Relaxed structures from a DFT study of these cases:
- the reaction Ru(tmm)(CO)3 → Ru(tmm)(CO)2* + CO (Ru(tmm)(CO)3 = tricarbonyl(trimethylenemethane)ruthenium) at a full inhibitor layer of bis(dimethylamino)dimethylsilane (bound by SiMe2(NMe2)2 + H* → SiC4H12N* + C2H7N; 1.8 per nm²), less one molecule per cell, on amorphous Al2O3 with 7.2 OH per nm²
- tricarbonyl(trimethylenemethane)ruthenium adsorbed on a full inhibitor layer of bis(dimethylamino)dimethylsilane (bound by SiMe2(NMe2)2 + H* → SiC4H12N* + C2H7N; 1.8 per nm²), less one molecule per cell, on amorphous Al2O3 with 7.2 OH per nm²
- the reaction O-H* + Ru(tmm)(CO)3 → O-Ru(CO)3(tmm·H)* (Ru(tmm)(CO)3 = tricarbonyl(trimethylenemethane)ruthenium) at a full inhibitor layer of bis(dimethylamino)dimethylsilane (bound by SiMe2(NMe2)2 + H* → SiC4H12N* + C2H7N; 1.8 per nm²), less one molecule per cell, on amorphous Al2O3 with 7.2 OH per nm²
- the reaction [C4H12NSi]* + Ru(tmm)(CO)3 → [C4H12NSi]Ru(tmm)(CO)2* + CO (Ru(tmm)(CO)3 = tricarbonyl(trimethylenemethane)ruthenium) at a full inhibitor layer of bis(dimethylamino)dimethylsilane (bound by SiMe2(NMe2)2 + H* → SiC4H12N* + C2H7N; 1.8 per nm²), less one molecule per cell, on amorphous Al2O3 with 7.2 OH per nm²
- the reaction Ru(tmm)(CO)3 → Ru(tmm)(CO)2* + CO (Ru(tmm)(CO)3 = tricarbonyl(trimethylenemethane)ruthenium) at a full inhibitor layer of bis(dimethylamino)dimethylsilane (bound by SiMe2(NMe2)2 + H* → SiC4H12N* + C2H7N; 1.8 per nm²) on amorphous Al2O3 with 7.2 OH per nm²
- the reaction O-H* + Ru(tmm)(CO)3 → O-Ru(CO)3(tmm·H)* (Ru(tmm)(CO)3 = tricarbonyl(trimethylenemethane)ruthenium) at a full inhibitor layer of bis(dimethylamino)dimethylsilane (bound by SiMe2(NMe2)2 + H* → SiC4H12N* + C2H7N; 1.8 per nm²) on amorphous Al2O3 with 7.2 OH per nm²
- tricarbonyl(trimethylenemethane)ruthenium adsorbed on a full inhibitor layer of bis(dimethylamino)dimethylsilane (bound by SiMe2(NMe2)2 + H* → SiC4H12N* + C2H7N; 1.8 per nm²) on amorphous Al2O3 with 7.2 OH per nm²
- the reaction [C4H12NSi]* + Ru(tmm)(CO)3 → [C4H12NSi]Ru(tmm)(CO)2* + CO (Ru(tmm)(CO)3 = tricarbonyl(trimethylenemethane)ruthenium) at a full inhibitor layer of bis(dimethylamino)dimethylsilane (bound by SiMe2(NMe2)2 + H* → SiC4H12N* + C2H7N; 1.8 per nm²) on amorphous Al2O3 with 7.2 OH per nm²

They can include metastable forms and reference structures, such as a clean host or a free molecule. Learned potentials proposed many of the starting structures, and made any amorphous part.

A slab (Al36C15H42N2O64RuSi2), relaxed in r2SCAN+rVV10 with the first 52 atoms held:
162
Lattice="10.3634 0 0 -0.0736 10.699 0 0 0 35" pbc="T T F"
H 0.559 4.656 6
H 9.607 0.713 6.199
H 5.632 10.403 6.731
O 0.467 5.129 6.829
O 9.748 10.666 6.761
H 9.216 6.821 7.071
O 5.081 10.394 7.52
H 5.85 3.325 7.611
H 1.074 0.032 7.696
O 8.667 6.339 7.703
O 9.895 2.857 7.856
O 7.309 9.059 7.923
O 7.394 1.112 8.008
O 5.21 2.731 8.013
O 2.407 3.369 8.13
Al 9.449 4.684 8.081
Al 1.776 5.05 8.104
O 2.843 6.349 8.106
Al 8.641 10.293 8.097
O 1.708 0.529 8.281
Al 1.059 2.227 8.485
Al 5.694 1.061 8.626
O 7.882 4.029 8.639
O 9.609 8.793 8.656
Al 8.473 2.212 8.85
Al 5.698 9.097 8.78
Al 8.071 7.672 8.858
O 3.776 9.044 9.201
Al 3.864 3.176 9.336
O 0.419 4.942 9.326
O 9.387 0.712 9.424
Al 3.141 7.388 9.432
O 4.031 1.361 9.509
O 6.329 7.542 9.528
Al 2.936 10.63 9.5
O 5.972 10.427 9.972
Al 6.879 4.149 10.114
O 0.801 2.328 10.245
O 5.134 4.168 10.174
Al 10.305 8.272 10.16
O 1.593 7.613 10.329
O 9.011 7.104 10.36
O 7.605 2.534 10.503
O 2.728 4.054 10.619
Al 0.226 0.58 10.739
O 4.096 6.629 10.674
Al 0.954 4.024 10.781
O 1.936 10.629 10.955
O 7.274 5.504 11.122
Al 5.875 6.843 11.183
O 9.971 9.604 11.252
Al 4.009 4.947 11.604
Al 5.881 10.118 11.641
Al 8.892 5.932 11.702
O 10.057 4.545 11.954
Al 8.01 1.812 12.087
Al 1.992 7.265 12.084
O 9.74 1.328 12.212
O 6.366 8.452 12.203
O 4.384 10.535 12.502
O 6.883 0.546 12.58
O 2.475 5.644 12.568
O 5.236 5.97 12.616
O 0.274 7.419 12.665
Al 2.548 10.398 12.691
O 4.508 3.565 12.759
Al 10.099 9.12 12.895
O 2.724 8.537 13.069
O 7.624 3.116 13.174
O 2.308 1.426 13.33
O 8.617 5.92 13.511
O 0.87 10.231 13.539
Al 0.39 1.212 13.714
Al 3.493 2.589 13.827
Al 6.007 3.34 13.766
Al 9.68 4.359 13.813
Al 7.066 8.521 13.886
O 8.816 8.602 13.943
Al 5.354 0.237 14.039
O 0.317 2.92 14.339
Al 2.272 5.353 14.315
Al 5.131 6.153 14.318
O 5.073 1.916 14.49
O 0.552 5.514 14.542
Al 9.961 7.043 14.461
H 1.255 3.25 14.655
O 2.643 3.741 14.811
O 6.491 7.152 14.809
O 6.628 10.011 14.809
O 9.388 0.943 14.934
O 6.045 4.721 14.893
O 3.492 6.573 14.859
Al 2.838 8.331 14.94
O 3.894 9.971 14.909
Al 7.64 5.623 15.087
O 0.971 8.064 15.203
O 8.644 4.124 15.332
Al 8.05 10.669 15.691
Al 9.126 2.509 15.896
O 8.851 6.731 15.944
H 3.914 10.073 15.875
H 0.756 8.372 16.109
H 8.543 7.584 16.322
O 7.631 1.53 16.524
O 3.084 8.5 16.702
O 8.508 9.383 16.759
H 4.578 1.348 16.925
H 9.395 9.369 17.141
H 1.068 5.939 17.165
O 10.082 2.56 17.329
H 4.719 3.675 17.304
H 0.454 3.172 17.369
H 5.654 5.161 17.454
H 2.757 5.519 17.494
H 5.293 10.557 17.5
H 1.782 10.619 17.637
C 5.167 0.91 17.734
C 1.901 6.094 17.859
Si 6.793 1.787 17.963
C 5.389 4.224 17.965
Si 2.366 7.898 18.012
O 2.495 2.678 18.228
N 0.849 8.808 18.178
H 0.227 0.121 18.277
N 6.575 3.456 18.283
H 7.886 5.11 18.355
C 1.079 10.245 18.383
H 4.556 0.928 18.637
H 1.61 5.672 18.824
H 4.834 4.501 18.874
C 7.582 4.249 18.968
H 10.039 7.244 18.966
H 8.477 3.66 19.161
C 10.298 8.279 19.197
H 9.372 8.859 19.216
H 7.749 10.619 19.158
C 7.794 1.001 19.314
H 8.822 1.365 19.3
C 2.513 2.705 19.371
H 4.351 7.527 19.422
H 1.488 10.463 19.383
C 3.462 8.159 19.499
H 3.803 9.196 19.554
H 7.197 4.641 19.921
H 0.366 8.316 20.209
H 7.373 1.193 20.304
H 2.958 7.911 20.436
H 5.37 2.888 20.595
H 4.433 0.612 20.769
Ru 2.595 2.761 21.28
C 4.798 3.158 21.477
C 1.999 4.565 21.466
C 3.864 0.939 21.63
C 0.903 1.92 21.593
O 1.665 5.651 21.613
O 10.277 1.388 21.807
H 5.029 4.12 21.919
H 3.362 0.159 22.189
C 4.283 2.121 22.317
C 3.409 2.557 23.36
H 3.607 3.505 23.845
H 2.9 1.812 23.959

A slab (Al36C15H42N2O64RuSi2), relaxed in r2SCAN+rVV10 with the first 52 atoms held:
162
Lattice="10.3634 0 0 -0.0736 10.699 0 0 0 35" pbc="T T F"
H 0.559 4.656 6
H 9.607 0.713 6.199
H 5.632 10.403 6.731
O 0.467 5.129 6.829
O 9.748 10.666 6.761
H 9.216 6.821 7.071
O 5.081 10.394 7.52
H 5.85 3.325 7.611
H 1.074 0.032 7.696
O 8.667 6.339 7.703
O 9.895 2.857 7.856
O 7.309 9.059 7.923
O 7.394 1.112 8.008
O 5.21 2.731 8.013
O 2.407 3.369 8.13
Al 9.449 4.684 8.081
Al 1.776 5.05 8.104
O 2.843 6.349 8.106
Al 8.641 10.293 8.097
O 1.708 0.529 8.281
Al 1.059 2.227 8.485
Al 5.694 1.061 8.626
O 7.882 4.029 8.639
O 9.609 8.793 8.656
Al 8.473 2.212 8.85
Al 5.698 9.097 8.78
Al 8.071 7.672 8.858
O 3.776 9.044 9.201
Al 3.864 3.176 9.336
O 0.419 4.942 9.326
O 9.387 0.712 9.424
Al 3.141 7.388 9.432
O 4.031 1.361 9.509
O 6.329 7.542 9.528
Al 2.936 10.63 9.5
O 5.972 10.427 9.972
Al 6.879 4.149 10.114
O 0.801 2.328 10.245
O 5.134 4.168 10.174
Al 10.305 8.272 10.16
O 1.593 7.613 10.329
O 9.011 7.104 10.36
O 7.605 2.534 10.503
O 2.728 4.054 10.619
Al 0.226 0.58 10.739
O 4.096 6.629 10.674
Al 0.954 4.024 10.781
O 1.936 10.629 10.955
O 7.274 5.504 11.122
Al 5.875 6.843 11.183
O 9.971 9.604 11.252
Al 4.009 4.947 11.604
Al 5.88 10.118 11.642
Al 8.892 5.934 11.702
O 10.054 4.545 11.951
Al 8.01 1.813 12.088
Al 1.991 7.263 12.083
O 9.739 1.326 12.212
O 6.365 8.453 12.204
O 4.384 10.535 12.504
O 6.881 0.549 12.58
O 2.475 5.643 12.568
O 5.236 5.969 12.617
O 0.272 7.415 12.66
Al 2.548 10.397 12.689
O 4.51 3.564 12.76
Al 10.098 9.117 12.894
O 2.723 8.537 13.066
O 7.627 3.118 13.178
O 2.31 1.424 13.332
O 8.613 5.916 13.512
O 0.87 10.229 13.537
Al 0.39 1.208 13.713
Al 3.494 2.589 13.829
Al 6.008 3.34 13.771
Al 9.675 4.357 13.808
Al 7.066 8.521 13.889
O 8.815 8.597 13.939
Al 5.354 0.238 14.04
O 0.315 2.919 14.321
Al 2.272 5.351 14.314
Al 5.132 6.152 14.319
O 5.074 1.916 14.494
O 0.55 5.511 14.536
Al 9.959 7.039 14.456
H 1.246 3.247 14.65
O 2.645 3.74 14.814
O 6.491 7.152 14.812
O 6.628 10.015 14.81
O 9.393 0.939 14.94
O 6.045 4.72 14.9
O 3.492 6.573 14.856
Al 2.836 8.331 14.936
O 3.898 9.969 14.912
Al 7.641 5.619 15.094
O 0.969 8.06 15.196
O 8.652 4.123 15.339
Al 8.046 10.674 15.698
Al 9.143 2.508 15.894
O 8.852 6.729 15.944
H 3.92 10.062 15.879
H 0.755 8.349 16.112
H 8.54 7.583 16.317
O 7.642 1.536 16.534
O 3.077 8.502 16.7
O 8.5 9.377 16.752
H 4.575 1.458 16.991
H 1.125 5.908 17.018
H 9.396 9.344 17.112
O 10.176 2.548 17.278
H 0.383 3.308 17.404
H 4.736 3.733 17.422
H 2.792 5.48 17.443
H 5.641 5.237 17.544
H 1.753 10.56 17.716
H 5.196 10.668 17.668
C 5.148 1.047 17.825
C 1.913 6.047 17.765
Si 6.824 1.846 17.979
C 5.446 4.278 18.045
Si 2.355 7.848 17.983
N 0.814 8.72 18.147
N 6.672 3.533 18.231
H 0.16 0.021 18.267
H 7.963 5.201 18.313
C 1.012 10.154 18.408
H 4.562 1.177 18.74
H 1.562 5.606 18.7
C 7.696 4.313 18.905
H 10.023 7.107 18.86
H 2.82 3.284 19.049
H 8.606 3.729 19.037
H 4.966 4.514 19.009
C 10.247 8.141 19.125
H 9.304 8.695 19.13
H 8.879 1.418 19.246
H 1.519 1.998 19.225
H 7.802 10.669 19.15
C 7.852 1.052 19.306
H 4.328 7.472 19.406
H 1.359 10.337 19.435
C 3.426 8.085 19.49
H 3.747 9.125 19.586
C 2.045 2.837 19.661
H 7.352 4.656 19.89
H 0.286 8.167 20.149
H 7.46 1.255 20.304
H 2.918 7.807 20.416
C 1.353 3.662 20.601
H 2.928 5.158 20.651
H 10.275 2.116 21.087
C 2.15 4.673 21.228
O 5.654 2.821 21.364
C 4.529 2.703 21.549
C 0.456 2.97 21.472
Ru 2.642 2.569 21.813
C 2.523 0.663 21.924
H 1.717 5.259 22.03
O 2.348 10.224 22.003
H -0.019 3.517 22.277
C 2.65 2.873 23.702
O 2.636 3.09 24.825

A slab (Al36C15H42N2O64RuSi2), relaxed in r2SCAN+rVV10 with the first 52 atoms held:
162
Lattice="10.3634 0 0 -0.0736 10.699 0 0 0 35" pbc="T T F"
H 0.559 4.656 6
H 9.607 0.713 6.199
H 5.632 10.403 6.731
O 0.467 5.129 6.829
O 9.748 10.666 6.761
H 9.216 6.821 7.071
O 5.081 10.394 7.52
H 5.85 3.325 7.611
H 1.074 0.032 7.696
O 8.667 6.339 7.703
O 9.895 2.857 7.856
O 7.309 9.059 7.923
O 7.394 1.112 8.008
O 5.21 2.731 8.013
O 2.407 3.369 8.13
Al 9.449 4.684 8.081
Al 1.776 5.05 8.104
O 2.843 6.349 8.106
Al 8.641 10.293 8.097
O 1.708 0.529 8.281
Al 1.059 2.227 8.485
Al 5.694 1.061 8.626
O 7.882 4.029 8.639
O 9.609 8.793 8.656
Al 8.473 2.212 8.85
Al 5.698 9.097 8.78
Al 8.071 7.672 8.858
O 3.776 9.044 9.201
Al 3.864 3.176 9.336
O 0.419 4.942 9.326
O 9.387 0.712 9.424
Al 3.141 7.388 9.432
O 4.031 1.361 9.509
O 6.329 7.542 9.528
Al 2.936 10.63 9.5
O 5.972 10.427 9.972
Al 6.879 4.149 10.114
O 0.801 2.328 10.245
O 5.134 4.168 10.174
Al 10.305 8.272 10.16
O 1.593 7.613 10.329
O 9.011 7.104 10.36
O 7.605 2.534 10.503
O 2.728 4.054 10.619
Al 0.226 0.58 10.739
O 4.096 6.629 10.674
Al 0.954 4.024 10.781
O 1.936 10.629 10.955
O 7.274 5.504 11.122
Al 5.875 6.843 11.183
O 9.971 9.604 11.252
Al 4.009 4.947 11.604
Al 5.88 10.118 11.642
Al 8.892 5.933 11.702
O 10.054 4.546 11.95
Al 8.01 1.813 12.088
Al 1.991 7.263 12.083
O 9.738 1.325 12.212
O 6.366 8.453 12.204
O 4.384 10.535 12.502
O 6.881 0.549 12.581
O 2.475 5.643 12.568
O 5.237 5.969 12.617
O 0.273 7.416 12.661
Al 2.549 10.398 12.69
O 4.51 3.565 12.76
Al 10.099 9.118 12.895
O 2.724 8.537 13.066
O 7.627 3.118 13.178
O 2.31 1.424 13.332
O 8.614 5.917 13.512
O 0.87 10.23 13.537
Al 0.39 1.209 13.713
Al 3.494 2.589 13.829
Al 6.008 3.341 13.77
Al 9.677 4.358 13.808
Al 7.067 8.522 13.889
O 8.816 8.598 13.94
Al 5.355 0.239 14.038
O 0.317 2.92 14.318
Al 2.273 5.351 14.315
Al 5.132 6.152 14.319
O 5.075 1.916 14.493
O 0.551 5.512 14.537
Al 9.96 7.04 14.457
H 1.247 3.247 14.649
O 2.647 3.741 14.815
O 6.491 7.152 14.812
O 6.629 10.015 14.81
O 9.393 0.941 14.942
O 6.045 4.72 14.901
O 3.493 6.573 14.856
Al 2.838 8.332 14.936
O 3.898 9.971 14.909
Al 7.641 5.62 15.093
O 0.97 8.062 15.197
O 8.652 4.123 15.338
Al 8.047 10.673 15.698
Al 9.137 2.509 15.897
O 8.853 6.73 15.944
H 3.921 10.065 15.876
H 0.755 8.354 16.111
H 8.541 7.584 16.318
O 7.639 1.534 16.535
O 3.084 8.502 16.698
O 8.501 9.377 16.753
H 4.572 1.455 16.986
H 1.112 5.927 17.031
H 9.397 9.343 17.114
O 10.171 2.554 17.28
H 0.367 3.323 17.407
H 4.735 3.729 17.426
H 2.777 5.489 17.455
H 5.641 5.232 17.551
H 1.742 10.579 17.641
H 5.191 10.664 17.662
C 5.143 1.043 17.821
C 1.902 6.063 17.776
Si 6.819 1.839 17.981
Si 2.356 7.862 17.984
C 5.444 4.273 18.051
N 0.821 8.747 18.14
H 0.17 0.047 18.248
N 6.668 3.525 18.24
H 7.966 5.188 18.331
C 1.028 10.185 18.367
H 4.554 1.171 18.734
H 1.55 5.629 18.713
C 7.691 4.301 18.921
H 10.035 7.155 18.908
H 4.961 4.508 19.014
H 2.815 3.3 19.06
H 8.597 3.712 19.058
C 10.265 8.195 19.144
H 9.325 8.753 19.147
H 8.875 1.398 19.243
H 1.495 2.032 19.216
H 7.785 10.658 19.154
C 7.844 1.042 19.307
H 4.329 7.487 19.406
H 1.411 10.389 19.377
C 3.426 8.1 19.491
H 3.747 9.14 19.589
C 2.03 2.859 19.664
H 7.342 4.645 19.904
H 0.318 8.245 20.161
H 7.457 1.251 20.305
H 2.918 7.821 20.417
C 1.342 3.69 20.603
H 2.94 5.159 20.674
H 10.239 2.161 21.069
C 2.15 4.683 21.243
O 5.622 2.785 21.385
C 0.43 3.004 21.464
C 4.495 2.674 21.562
Ru 2.605 2.568 21.816
C 2.458 0.663 21.916
H 1.721 5.271 22.045
O 2.259 10.226 21.99
H 10.321 3.552 22.27
C 2.606 2.858 23.708
O 2.582 3.068 24.831

A slab (Al36C8H36N2O61Si2), relaxed in r2SCAN+rVV10 with the first 52 atoms held:
145
Lattice="10.3634 0 0 -0.0736 10.699 0 0 0 27.5" pbc="T T F"
H 0.559 4.656 6
H 9.607 0.713 6.199
H 5.632 10.403 6.731
O 0.467 5.129 6.829
O 9.748 10.666 6.761
H 9.216 6.821 7.071
O 5.081 10.394 7.52
H 5.85 3.325 7.611
H 1.074 0.032 7.696
O 8.667 6.339 7.703
O 9.895 2.857 7.856
O 7.309 9.059 7.923
O 7.394 1.112 8.008
O 5.21 2.731 8.013
O 2.407 3.369 8.13
Al 9.449 4.684 8.081
Al 1.776 5.05 8.104
O 2.843 6.349 8.106
Al 8.641 10.293 8.097
O 1.708 0.529 8.281
Al 1.059 2.227 8.485
Al 5.694 1.061 8.626
O 7.882 4.029 8.639
O 9.609 8.793 8.656
Al 8.473 2.212 8.85
Al 5.698 9.097 8.78
Al 8.071 7.672 8.858
O 3.776 9.044 9.201
Al 3.864 3.176 9.336
O 0.419 4.942 9.326
O 9.387 0.712 9.424
Al 3.141 7.388 9.432
O 4.031 1.361 9.509
O 6.329 7.542 9.528
Al 2.936 10.63 9.5
O 5.972 10.427 9.972
Al 6.879 4.149 10.114
O 0.801 2.328 10.245
O 5.134 4.168 10.174
Al 10.305 8.272 10.16
O 1.593 7.613 10.329
O 9.011 7.104 10.36
O 7.605 2.534 10.503
O 2.728 4.054 10.619
Al 0.226 0.58 10.739
O 4.096 6.629 10.674
Al 0.954 4.024 10.781
O 1.936 10.629 10.955
O 7.274 5.504 11.122
Al 5.875 6.843 11.183
O 9.971 9.604 11.252
Al 4.009 4.947 11.604
Al 5.889 10.116 11.639
Al 8.894 5.936 11.705
O 10.05 4.543 11.949
Al 8.016 1.816 12.087
Al 1.982 7.259 12.079
O 9.742 1.329 12.204
O 6.374 8.451 12.205
O 4.391 10.536 12.488
O 6.882 0.555 12.58
O 2.479 5.648 12.576
O 5.232 5.976 12.624
O 0.252 7.402 12.645
Al 2.558 10.399 12.687
O 4.514 3.565 12.754
Al 10.097 9.112 12.899
O 2.716 8.534 13.055
O 7.641 3.131 13.174
O 2.314 1.425 13.326
O 8.6 5.904 13.522
O 0.874 10.225 13.535
Al 0.392 1.204 13.703
Al 3.499 2.59 13.827
Al 6.014 3.346 13.76
Al 9.655 4.337 13.805
Al 7.063 8.512 13.892
Al 5.369 0.243 14.026
O 8.814 8.597 13.956
O 0.315 2.911 14.317
Al 2.266 5.357 14.321
Al 5.125 6.156 14.328
Al 9.941 7.012 14.446
O 5.087 1.919 14.481
O 0.54 5.492 14.53
H 1.244 3.246 14.639
O 2.648 3.745 14.808
O 6.487 7.149 14.826
O 6.641 10.012 14.807
O 9.369 0.936 14.893
O 6.037 4.716 14.903
O 3.485 6.591 14.885
Al 2.817 8.348 14.923
O 3.907 9.982 14.873
Al 7.635 5.607 15.121
O 0.955 8.031 15.142
O 8.651 4.101 15.358
Al 8.063 10.663 15.692
H 3.85 10.112 15.835
Al 9.181 2.487 15.894
O 8.861 6.716 15.945
H 0.764 8.368 16.025
H 8.592 7.565 16.354
O 7.702 1.505 16.581
O 2.896 8.671 16.66
O 8.575 9.38 16.758
H 4.774 2.158 17.018
O 10.281 2.412 17.219
H 0.571 3.098 17.352
H 5.692 4.321 17.516
H 7.09 5.414 17.632
H 8.899 9.624 17.628
H 4.919 0.592 17.831
H 1.431 10.674 17.774
C 5.176 1.656 17.901
H 1.128 6.482 17.913
Si 7.01 1.891 18.07
H 4.26 6.382 18.12
C 6.519 4.624 18.156
Si 2.803 8.32 18.23
H 0.325 7.996 18.306
N 7.371 3.509 18.492
C 1.204 7.382 18.533
H 5.201 7.796 18.594
C 1.892 0.109 18.787
H 2.303 1.125 18.837
H 4.656 2.045 18.78
H 9.114 4.657 18.773
C 4.253 7.274 18.752
H 6.109 5.103 19.054
N 2.833 9.818 19.09
H 7.356 10.402 19.121
C 7.761 0.728 19.315
H 8.853 0.756 19.265
C 8.501 3.918 19.306
H 1.04 0.068 19.486
H 9.141 3.071 19.539
H 1.111 7.074 19.578
H 4.21 6.939 19.791
H 8.157 4.377 20.243
H 7.462 0.983 20.334
C 3.392 9.979 20.412
H 3.911 0.278 20.522
H 4.179 9.246 20.59
H 2.641 9.872 21.211

A slab (Al36C15H42N2O64RuSi2), relaxed in r2SCAN+rVV10 with the first 52 atoms held:
162
Lattice="10.3634 0 0 -0.0736 10.699 0 0 0 35" pbc="T T F"
H 0.559 4.656 6
H 9.607 0.713 6.199
H 5.632 10.403 6.731
O 0.467 5.129 6.829
O 9.748 10.666 6.761
H 9.216 6.821 7.071
O 5.081 10.394 7.52
H 5.85 3.325 7.611
H 1.074 0.032 7.696
O 8.667 6.339 7.703
O 9.895 2.857 7.856
O 7.309 9.059 7.923
O 7.394 1.112 8.008
O 5.21 2.731 8.013
O 2.407 3.369 8.13
Al 9.449 4.684 8.081
Al 1.776 5.05 8.104
O 2.843 6.349 8.106
Al 8.641 10.293 8.097
O 1.708 0.529 8.281
Al 1.059 2.227 8.485
Al 5.694 1.061 8.626
O 7.882 4.029 8.639
O 9.609 8.793 8.656
Al 8.473 2.212 8.85
Al 5.698 9.097 8.78
Al 8.071 7.672 8.858
O 3.776 9.044 9.201
Al 3.864 3.176 9.336
O 0.419 4.942 9.326
O 9.387 0.712 9.424
Al 3.141 7.388 9.432
O 4.031 1.361 9.509
O 6.329 7.542 9.528
Al 2.936 10.63 9.5
O 5.972 10.427 9.972
Al 6.879 4.149 10.114
O 0.801 2.328 10.245
O 5.134 4.168 10.174
Al 10.305 8.272 10.16
O 1.593 7.613 10.329
O 9.011 7.104 10.36
O 7.605 2.534 10.503
O 2.728 4.054 10.619
Al 0.226 0.58 10.739
O 4.096 6.629 10.674
Al 0.954 4.024 10.781
O 1.936 10.629 10.955
O 7.274 5.504 11.122
Al 5.875 6.843 11.183
O 9.971 9.604 11.252
Al 4.009 4.947 11.604
Al 5.895 10.108 11.631
Al 8.896 5.93 11.71
O 10.056 4.541 11.959
Al 8.017 1.82 12.087
Al 1.981 7.266 12.079
O 9.741 1.32 12.229
O 6.389 8.448 12.2
O 4.395 10.534 12.464
O 6.879 0.557 12.572
O 2.482 5.657 12.575
O 5.226 5.988 12.625
O 4.529 3.564 12.739
O 0.253 7.405 12.653
Al 2.563 10.405 12.678
Al 10.113 9.119 12.902
O 2.705 8.543 13.053
O 7.636 3.128 13.173
O 2.322 1.437 13.286
O 8.608 5.903 13.53
O 0.881 10.237 13.549
Al 0.412 1.22 13.729
Al 3.504 2.593 13.802
Al 6.014 3.345 13.763
Al 9.669 4.327 13.831
Al 7.076 8.508 13.886
Al 5.393 0.244 13.99
O 8.83 8.615 13.974
O 0.353 2.926 14.329
Al 2.271 5.375 14.317
Al 5.123 6.175 14.326
O 5.082 1.91 14.47
O 0.549 5.504 14.547
Al 9.946 7.018 14.457
H 1.278 3.267 14.633
O 2.685 3.769 14.787
O 6.492 7.157 14.829
O 3.95 9.932 14.833
O 6.664 10.016 14.778
O 6.03 4.73 14.883
O 3.48 6.621 14.893
Al 2.816 8.382 14.935
O 9.448 0.959 15.011
Al 7.635 5.597 15.116
O 0.959 8.048 15.165
O 8.64 4.08 15.36
Al 8.09 10.64 15.674
H 3.919 10.078 15.795
Al 9.142 2.497 16.036
O 8.858 6.704 15.952
H 0.728 8.477 15.998
O 2.064 1.09 16.184
H 8.578 7.556 16.35
H 4.578 0.857 16.65
O 7.63 1.443 16.558
O 2.893 8.785 16.701
O 8.542 9.34 16.75
H 4.198 4.098 16.752
C 1.716 1.437 17.215
H 5.466 10.185 17.243
H 6.436 5.243 17.292
H 4.094 6.041 17.319
C 5.148 0.475 17.495
O 9.954 2.696 17.518
H 3.914 2.599 17.611
C 4.485 3.521 17.636
H 0.992 6.574 17.56
N 5.899 3.253 17.667
H 8.697 9.511 17.679
Si 6.523 1.673 17.785
H 7.76 4.187 17.829
H 5.221 7.302 17.772
C 6.703 4.409 17.958
C 4.297 6.797 18.072
Si 2.909 8.029 18.133
H 4.468 0.357 18.338
H 1.773 4.691 18.4
H 9.671 4.937 18.393
C 1.222 7.271 18.37
H 0.44 8.037 18.352
H 4.18 4.078 18.526
Ru 0.962 1.954 18.873
H 6.547 4.79 18.98
H 4.482 6.301 19.027
C 0.045 0.318 19.163
H 5.304 9.098 19.209
C 1.698 4.042 19.261
H 1.129 6.736 19.314
C 7.338 1.393 19.432
O 9.795 10.041 19.436
H 8.276 1.946 19.498
C 9.635 4.732 19.461
H 7.549 0.339 19.622
N 3.219 9.013 19.554
H 8.704 4.232 19.714
H 2.607 3.938 19.842
C 2.446 1.491 19.923
C 0.444 3.939 19.918
H 9.658 5.686 19.999
C 4.593 9.095 20.032
H 6.665 1.741 20.221
H 1.289 8.865 20.399
O 3.4 1.349 20.544
H 4.747 10.013 20.609
H 4.847 8.246 20.688
C 2.331 8.904 20.702
C 0.246 2.937 20.877
H 9.605 2.773 21.248
H 2.54 8.003 21.304
H 2.461 9.764 21.369
H 1.042 2.624 21.54
